Relaxed surfaces of MgHfZnS4 (P4122)

Miller indices refer to the conventional cell with roughly a = 7.4 Å, c = 10.4 Å. A slab's termination, or an adsorbate's site, needn't be the most stable one. Unless it was free, the lattice is the bulk crystal's, which may come from another functional.

A (110) slab (8 Hf, 8 Mg, 32 S and 8 Zn atoms), relaxed in r2SCAN+rVV10 with the first 26 atoms held:
56
Lattice="10.3739 0 0 0 10.4402 0 0 0 25.4402" pbc="T T F"
Hf 7.78 3.85 11.35
Hf 0 6.591 11.35
S 2.618 1.272 11.354
Mg 5.187 1.276 11.444
S 7.756 1.366 11.448
S 10.316 3.999 11.386
S 7.838 6.441 11.386
S 0.024 9.074 11.448
Mg 2.593 9.164 11.444
S 5.163 9.168 11.354
S 5.245 3.886 11.499
S 2.536 6.554 11.499
Zn 1.297 2.604 12.72
Zn 6.484 7.836 12.72
S 7.722 3.886 13.941
S 0.058 6.554 13.941
Mg 7.78 1.276 13.996
S 5.211 1.366 13.992
S 2.569 9.074 13.992
Mg 0 9.164 13.996
S 10.35 1.272 14.086
Hf 5.187 3.85 14.091
S 2.651 3.999 14.054
S 5.129 6.441 14.054
Hf 2.593 6.591 14.091
S 7.804 9.168 14.086
S 4.972 1.064 8.436
S 0.035 1.399 8.568
Zn 6.52 2.52 8.631
S 2.691 3.768 8.607
S 5.27 6.558 8.602
S 7.64 9.214 8.57
S 2.754 9.306 8.743
S 7.958 4.097 8.796
Mg 0.231 3.935 8.93
S 10.304 6.429 8.915
Mg 7.81 6.762 8.93
Hf 2.409 1.335 8.98
Hf 5.216 8.943 8.982
Zn 9.122 10.403 9.942
Zn 3.88 5.244 9.96
Zn 3.935 0.037 15.498
Zn 9.067 5.196 15.481
Hf 0.029 1.497 16.458
Mg 2.623 3.678 16.51
S 5.117 4.012 16.525
Mg 5.418 6.506 16.511
Hf 7.596 9.106 16.46
S 2.771 6.343 16.644
S 7.941 1.134 16.697
S 0.083 3.882 16.839
S 7.878 6.672 16.833
Zn 1.333 7.92 16.809
S 2.453 1.226 16.87
S 5.221 9.041 16.872
S 10.159 9.377 17.004

A (110) slab (8 Hf, 8 Mg, 32 S and 8 Zn atoms), relaxed in r2SCAN+rVV10 with the first 28 atoms held:
56
Lattice="10.3739 0 0 0 10.4402 0 0 0 24.2194" pbc="T T F"
Zn 9.077 0 10.116
Zn 3.89 5.22 10.104
Hf 7.78 3.85 11.35
Hf 0 6.591 11.35
S 2.618 1.272 11.354
Mg 5.187 1.276 11.444
S 7.756 1.366 11.448
S 10.316 3.999 11.386
S 7.838 6.441 11.386
S 0.024 9.074 11.448
Mg 2.593 9.164 11.444
S 5.163 9.168 11.354
S 5.245 3.886 11.499
S 2.536 6.554 11.499
Zn 1.297 2.604 12.72
Zn 6.484 7.836 12.72
S 7.722 3.886 13.941
S 0.058 6.554 13.941
Mg 7.78 1.276 13.996
S 5.211 1.366 13.992
S 2.569 9.074 13.992
Mg 0 9.164 13.996
S 10.35 1.272 14.086
Hf 5.187 3.85 14.091
S 2.651 3.999 14.054
S 5.129 6.441 14.054
Hf 2.593 6.591 14.091
S 7.804 9.168 14.086
S 4.997 1.046 8.474
S 2.784 9.394 8.474
S 0.074 1.267 8.61
S 2.619 3.855 8.589
S 5.161 6.585 8.589
S 7.707 9.173 8.61
S 7.968 4.024 8.713
S 10.186 6.417 8.713
Hf 2.45 1.489 9.015
Zn 6.738 2.246 8.997
Mg 0.142 3.791 8.962
Mg 7.638 6.65 8.962
Zn 1.042 8.194 8.997
Hf 5.33 8.951 9.015
Zn 3.89 0 15.571
Hf 0.051 1.209 16.503
S 5.154 4.011 16.478
S 2.626 6.429 16.478
Hf 7.73 9.231 16.503
Mg 2.613 3.864 16.555
Mg 5.167 6.576 16.555
S 7.899 1.24 16.675
Zn 9.077 5.22 16.749
S 10.255 9.2 16.675
S 2.488 1.346 16.816
S 5.293 9.094 16.816
S 0.158 3.668 17.173
S 7.623 6.772 17.173

A (001) slab (8 Hf, 8 Mg, 32 S and 8 Zn atoms), relaxed in r2SCAN+rVV10 with the first 26 atoms held:
56
Lattice="7.3823 0 0 0 14.7646 0 0 0 25.3739" pbc="T T F"
S 3.611 5.498 11.332
S 3.611 12.88 11.332
Mg 1.805 0 11.39
S 0.066 1.865 11.414
S 3.611 1.885 11.448
Hf 1.753 3.691 11.39
S 0.066 5.517 11.366
Mg 1.805 7.382 11.39
S 0.066 9.248 11.414
S 3.611 9.267 11.448
Hf 1.753 11.073 11.39
S 0.066 12.899 11.366
Zn 5.541 5.541 12.687
Zn 5.541 12.924 12.687
S 1.885 3.611 13.926
S 1.885 10.993 13.926
S 1.865 0.066 13.96
S 5.517 0.066 14.008
Mg 0 1.805 13.984
Hf 3.691 1.753 13.984
S 5.498 3.611 14.042
S 1.865 7.449 13.96
S 5.517 7.449 14.008
Hf 3.691 9.135 13.984
Mg 0 9.187 13.984
S 5.498 10.993 14.042
S 5.526 3.756 8.472
S 1.855 7.034 8.511
S 5.441 11.223 8.524
S 5.507 0.019 8.615
S 5.415 7.317 8.705
Zn 2.2 9.133 8.679
S 1.843 14.473 8.73
S 1.881 11.255 8.773
S 1.891 3.854 8.909
Mg 7.225 5.512 8.929
Mg 7.218 13.004 8.905
Hf 3.817 13.107 8.944
Hf 3.846 5.432 8.952
Zn 5.57 1.93 9.94
Zn 5.561 9.347 9.899
Zn 1.951 5.646 15.414
Zn 1.962 12.75 15.598
Hf 5.573 3.998 16.41
S 3.748 9.283 16.44
Hf 5.616 11.003 16.442
Mg 5.564 14.425 16.433
Mg 5.541 7.443 16.467
S 3.898 1.892 16.613
Zn 1.738 2.031 16.592
S 7.378 5.497 16.714
S 7.228 9.216 16.662
S 7.337 12.802 16.742
S 6.992 1.852 16.81
S 3.791 5.545 16.869
S 3.837 12.793 16.936

A (210) slab (16 Hf, 16 Mg, 64 S and 16 Zn atoms), relaxed in r2SCAN+rVV10:
112
Lattice="10.3739 0 0 0 16.5074 0 0 0 28.3007" pbc="T T F"
S 5.168 4.272 7.347
S 5.225 12.527 7.288
S 2.681 15.088 8.038
Mg 3.047 12.781 8.114
S 7.643 6.767 8.166
S 2.748 6.67 8.441
Mg 5.196 14.823 8.385
S 7.699 15.074 8.374
Hf 5.352 6.343 8.565
Zn 5.984 11.04 8.733
Zn 4.356 2.918 8.836
S 0.125 9.199 8.977
S 10.3 0.989 9.124
S 4.997 9.004 9.108
S 5.317 0.863 9.292
Hf 7.871 0.669 9.487
Hf 2.477 8.816 9.503
S 7.85 3.211 9.843
Zn 9.03 7.524 9.759
Zn 1.373 15.641 9.776
S 2.514 11.396 9.976
S 2.438 3.242 10.105
S 7.819 11.54 10.056
Mg 0.008 11.353 10.159
Hf 10.264 3.207 10.297
S 10.329 5.642 10.717
Mg 7.783 13.976 10.664
Mg 2.53 5.716 10.787
S 0.01 13.915 10.787
S 5.167 14.07 10.838
S 5.156 5.744 10.912
Zn 6.609 4.084 11.618
Mg 5.236 8.233 11.621
S 2.595 0.067 11.712
S 7.791 8.315 11.695
Zn 3.827 12.337 11.673
Hf 5.066 16.386 11.679
S 2.621 8.124 11.781
S 7.696 16.404 11.762
Hf 7.709 10.658 12.407
S 5.164 2.364 12.497
S 0.051 2.497 12.588
Hf 2.692 2.495 12.581
S 5.198 10.653 12.584
S 10.272 10.796 12.593
S 2.522 4.886 13.231
Mg 10.356 5.069 13.238
S 7.822 13.147 13.199
Hf 10.342 13.3 13.194
S 7.808 4.965 13.398
Zn 1.273 9.09 13.418
S 2.499 13.187 13.407
Zn 9.06 0.768 13.484
Mg 7.777 7.438 14.085
S 5.238 7.527 14.113
S 5.131 15.732 14.084
S 10.318 7.378 14.216
S 0.051 15.584 14.188
Mg 2.59 15.672 14.216
Zn 3.873 5.835 14.816
S 2.621 1.638 14.903
S 7.686 9.923 14.893
Zn 6.46 14.02 14.882
Mg 5.169 1.534 15.062
S 7.709 1.716 15.069
Hf 5.155 9.81 15.107
S 2.635 9.964 15.102
S 5.238 4.106 15.712
Hf 7.879 4.108 15.719
S 5.085 12.314 15.707
S 0.011 12.458 15.716
S 10.351 4.239 15.804
Hf 2.522 12.452 15.894
S 2.509 6.706 16.539
S 7.808 14.986 16.519
S 7.782 6.536 16.589
Hf 10.253 6.725 16.621
Zn 9.014 10.773 16.627
S 2.604 14.795 16.605
Zn 1.422 2.519 16.683
Mg 0.049 14.877 16.68
S 10.343 0.859 17.389
Mg 7.717 0.887 17.514
S 10.354 9.041 17.462
S 5.197 9.195 17.514
S 5.143 0.961 17.584
Mg 2.596 9.134 17.637
Hf 5.078 3.396 18.004
Mg 5.195 11.757 18.142
S 7.625 3.361 18.195
S 2.632 11.57 18.245
S 7.701 11.715 18.324
S 2.663 3.392 18.457
Zn 6.56 7.469 18.525
Zn 3.843 15.586 18.542
Hf 2.684 5.934 18.813
Hf 7.664 14.294 18.798
S 0.13 5.74 19.009
S 5.113 5.614 19.177
S 10.184 14.106 19.193
S 5.312 13.911 19.324
Zn 9.543 3.685 19.464
Zn 0.797 12.07 19.568
Hf 0.165 0.26 19.735
S 2.512 8.037 19.926
Mg 0.009 8.287 19.916
S 7.935 16.441 19.86
S 2.456 16.343 20.135
Mg 8.234 10.329 20.187
S 7.868 8.022 20.263
S 10.354 2.331 20.954
S 0.038 10.584 21.013

A (102) slab (12 Hf, 12 Mg, 48 S and 12 Zn atoms), relaxed in r2SCAN+rVV10 with the first 36 atoms held:
84
Lattice="7.3823 0 0 0 18.0447 0 0 0 27.7374" pbc="T T F"
S 5.498 1.485 11.653
S 1.885 1.552 11.748
Mg 1.805 5.964 11.747
S 1.885 10.376 11.745
Zn 1.841 12.734 11.744
Mg 5.578 14.986 11.747
Zn 1.841 17.238 11.749
S 5.498 10.443 11.84
S 0.066 4.424 12.799
S 3.611 4.389 12.783
Mg 0 8.932 12.831
S 7.316 13.474 12.839
Hf 3.691 8.889 12.861
S 3.771 13.478 12.878
S 1.865 7.496 13.811
Zn 5.541 0.684 13.871
Hf 1.753 2.944 13.869
Zn 5.541 5.203 13.866
S 5.517 7.523 13.85
Hf 5.629 11.966 13.869
S 1.865 16.437 13.927
S 5.517 16.409 13.887
S 0.066 1.464 14.938
S 3.771 10.455 14.86
S 7.316 10.458 14.899
Mg 0 15.001 14.906
Hf 3.691 15.043 14.877
S 3.611 1.499 14.955
S 5.498 13.489 15.897
S 1.885 4.336 15.989
Zn 1.841 6.694 15.988
Mg 5.578 8.946 15.991
Zn 1.841 11.198 15.993
S 1.885 13.556 15.992
Mg 1.805 17.968 15.991
S 5.498 4.402 16.084
S 1.875 16.101 7.332
S 5.469 16.405 7.707
Mg 5.598 2.853 7.88
Zn 1.889 0.136 8.066
S 3.642 10.202 8.322
S 0.048 10.544 8.448
S 0.01 1.426 8.495
S 3.761 1.461 8.552
Mg 0.033 14.948 8.728
Hf 3.639 15.026 8.831
Zn 5.44 11.004 9.438
Hf 1.775 9.399 9.514
S 5.47 13.507 9.518
S 5.511 4.458 9.592
S 1.889 13.539 9.599
Hf 5.652 17.946 9.601
S 1.848 4.393 9.666
Zn 5.57 6.747 10.216
S 0.213 7.539 10.589
Mg 0.015 3.017 10.715
Hf 3.564 3.11 10.661
S 3.536 7.55 10.697
S 7.34 16.526 10.693
S 3.78 16.569 10.711
S 3.829 7.362 16.995
S 7.281 7.383 17.006
S 0.09 16.411 17.078
S 3.595 16.379 17.061
Hf 3.626 2.784 17.224
Mg 0.025 2.877 17.163
Zn 5.552 17.545 17.483
S 1.865 1.407 18.034
Hf 1.781 14.858 18.009
S 5.527 1.544 18.237
Hf 5.69 5.74 18.21
S 1.868 10.295 18.15
Zn 5.431 12.79 18.195
S 5.461 10.435 18.355
Hf 3.751 8.669 18.969
Mg 0.001 8.785 18.994
S 3.736 4.459 19.133
S 7.381 4.415 19.275
S 0.025 13.641 19.267
S 3.589 13.748 19.355
Zn 1.843 5.675 19.491
Mg 1.85 12.164 19.547
S 5.519 7.46 20.103
S 1.893 7.788 20.345

A (001) slab (8 Hf, 8 Mg, 32 S and 8 Zn atoms), relaxed in r2SCAN+rVV10:
56
Lattice="7.3823 0 0 0 14.7646 0 0 0 25.4898" pbc="T T F"
S 5.543 11.269 7.269
S 5.543 14.68 7.445
S 1.93 14.576 7.513
S 1.993 11.155 7.679
Mg 0.017 12.959 7.713
Hf 3.732 13.002 7.861
Zn 5.572 9.964 9.058
Zn 5.549 1.319 9.156
S 3.539 5.485 9.915
S 0.016 5.484 10.038
Mg 1.797 0.032 10.051
S 0.136 1.923 10.114
S 0.073 9.167 10.132
Hf 1.773 10.992 10.078
S 3.563 1.939 10.185
S 3.655 9.204 10.199
S 0.116 12.868 10.213
Mg 1.789 7.223 10.278
S 3.62 12.881 10.272
Hf 1.769 3.859 10.373
Zn 5.42 5.519 11.347
Zn 5.614 12.944 11.461
S 1.885 0.046 12.723
S 5.552 0.09 12.722
Hf 3.707 1.727 12.74
Mg 0.004 1.802 12.726
S 1.911 10.977 12.688
S 5.524 10.978 12.718
S 1.858 3.596 12.771
S 5.471 3.594 12.802
S 5.498 7.429 12.767
S 1.83 7.472 12.768
Hf 3.675 9.109 12.75
Mg 7.378 9.184 12.764
Zn 1.769 5.562 14.029
Zn 1.962 12.901 14.143
Hf 5.613 11.242 15.117
S 3.762 5.498 15.218
Mg 5.593 14.605 15.211
S 3.727 1.822 15.291
S 7.267 5.486 15.276
S 3.819 9.321 15.304
S 7.309 1.785 15.358
Hf 5.609 3.609 15.412
Mg 5.585 7.414 15.439
S 7.247 9.305 15.376
S 7.367 12.866 15.451
S 3.844 12.867 15.575
Zn 1.833 8.701 16.334
Zn 1.811 2.581 16.432
Hf 3.65 5.62 17.629
S 5.389 3.773 17.811
Mg 7.365 5.576 17.777
S 5.453 7.193 17.976
S 1.839 7.298 18.045
S 1.839 3.887 18.22
